Relaxed structures: I-42d ZnSnAs2(110) on F-43m CdS(110)

1 cell of ZnSnAs2(110) on 2 of CdS(110), with [1-11] along [1-1-2]; the film is strained by +0.2% and +0.1% in the plane and −0.1% along its normal. The learned potential PET-MAD placed the film on the substrate, for up to three pairs of terminations. DFT then relaxed up to 6 Å on each side of the interface, with the rest of the substrate held and the rest of the film rigid, and the same atoms of each slab alone.

The strained slab of I-42d ZnSnAs2(110) alone (22 As, 11 Sn and 11 Zn atoms), relaxed in r2SCAN+rVV10:
44
Lattice="4.1451 5.862 0 -4.1451 5.862 0 0 0 34.56" pbc="T T F"
As -0.075 10.191 6.681
As 0.075 4.274 6.762
Sn -2.148 3.077 7.403
Zn 2.14 3.093 7.438
As -2.187 7.057 8.931
Zn 0.032 11.353 8.877
Sn 0.008 5.628 9.001
As 2.227 7.018 9.125
As 0.096 10 10.966
Sn -2.078 8.533 11.092
Zn 2.084 8.537 11.101
As -0.095 4.148 11.175
Zn 0.001 5.592 13.142
As 1.977 7.054 13.05
Sn 0.008 11.463 13.148
As -1.966 7.064 13.243
As 0.105 4.133 15.117
Zn -2.071 8.527 15.217
Sn 2.079 8.53 15.211
As -0.094 9.985 15.309
As -2.168 7.054 17.185
Sn 0.008 5.601 17.283
Zn 0.001 11.454 17.277
As 2.179 7.064 17.378
Sn -2.066 8.53 19.346
As 0.105 9.995 19.252
As -0.094 4.123 19.444
Zn 2.075 8.527 19.352
As 1.977 7.054 21.32
Zn 0.001 5.592 21.412
Sn 0.008 11.463 21.417
As -1.966 7.064 21.513
As 0.107 4.144 23.37
Zn -2.067 8.542 23.461
Sn 2.09 8.526 23.475
As -0.083 10.002 23.598
As -2.208 7.034 25.425
Sn -0.003 5.621 25.557
As 2.199 7.04 25.628
Zn 0.002 11.365 25.685
Zn -2.127 3.057 27.146
Sn 2.159 3.067 27.174
As -0.059 4.277 27.806
As 0.089 10.186 27.861
